Relaxed surfaces of VAl38N39 (P31m)

Miller indices refer to the conventional cell with roughly a = 5.4 Å, c = 32.7 Å. A slab's termination, or an adsorbate's site, needn't be the most stable one. Unless it was free, the lattice is the bulk crystal's, which may come from another functional.

A (0001) slab (38 Al, 39 N and 1 V atoms, net moment 0.7 μB), relaxed in r2SCAN with the first 54 atoms held:
78
Lattice="5.3692 0 0 -2.6846 4.6499 0 0 0 45.3994" pbc="T T F"
N 1.793 0 12.372
N -0.897 1.553 12.372
N 1.788 3.097 12.372
Al 3.581 0 12.992
Al 0.894 1.549 12.992
Al -1.791 3.101 12.992
N 3.58 0 14.891
N 0.895 1.549 14.891
N -1.79 3.1 14.891
Al 0 0 15.512
Al 2.685 1.55 15.511
Al 0 3.1 15.511
N 0 0 17.411
N 2.685 1.55 17.41
N 0 3.1 17.41
Al 1.79 0 18.03
Al -0.895 1.55 18.03
Al 1.79 3.1 18.03
N 1.79 0 19.929
N -0.895 1.55 19.929
N 1.79 3.1 19.929
Al 3.579 0 20.549
Al 0.895 1.55 20.549
Al -1.79 3.1 20.549
N 3.579 0 22.448
N 0.895 1.55 22.448
N -1.79 3.1 22.448
Al 0 0 23.069
Al 2.685 1.55 23.069
Al 0 3.1 23.069
N 0 0 24.967
N 2.685 1.55 24.968
N 0 3.1 24.968
Al 1.79 0 25.588
Al -0.895 1.55 25.588
Al 1.79 3.1 25.588
N 1.79 0 27.487
N -0.895 1.55 27.487
N 1.79 3.1 27.487
Al 3.579 0 28.107
Al 0.895 1.55 28.107
Al -1.79 3.1 28.107
N 3.579 0 30.005
N 0.895 1.55 30.005
N -1.789 3.099 30.005
Al 0 0 30.624
Al 2.685 1.55 30.626
Al 0 3.1 30.626
N 0 0 32.509
N 2.685 1.55 32.515
N 0 3.1 32.515
Al 3.582 0 33.123
Al 0.893 1.547 33.123
Al -1.791 3.103 33.123
N 3.642 0 7.506
N 0.864 1.496 7.506
N -1.821 3.154 7.506
V 0 0 7.88
Al 2.685 1.55 7.938
Al 0 3.1 7.938
N 0 0 9.858
N 2.685 1.55 9.869
N 0 3.1 9.869
Al 1.802 0 10.463
Al -0.901 1.561 10.463
Al 1.783 3.089 10.463
N 3.581 0 35.021
N 0.894 1.549 35.021
N -1.79 3.101 35.021
Al 0 0 35.619
Al 2.685 1.55 35.615
Al 0 3.1 35.615
N 0 0 37.53
N 2.685 1.55 37.523
N 0 3.1 37.523
Al 3.578 0 38.16
Al 0.895 1.551 38.16
Al -1.789 3.099 38.16
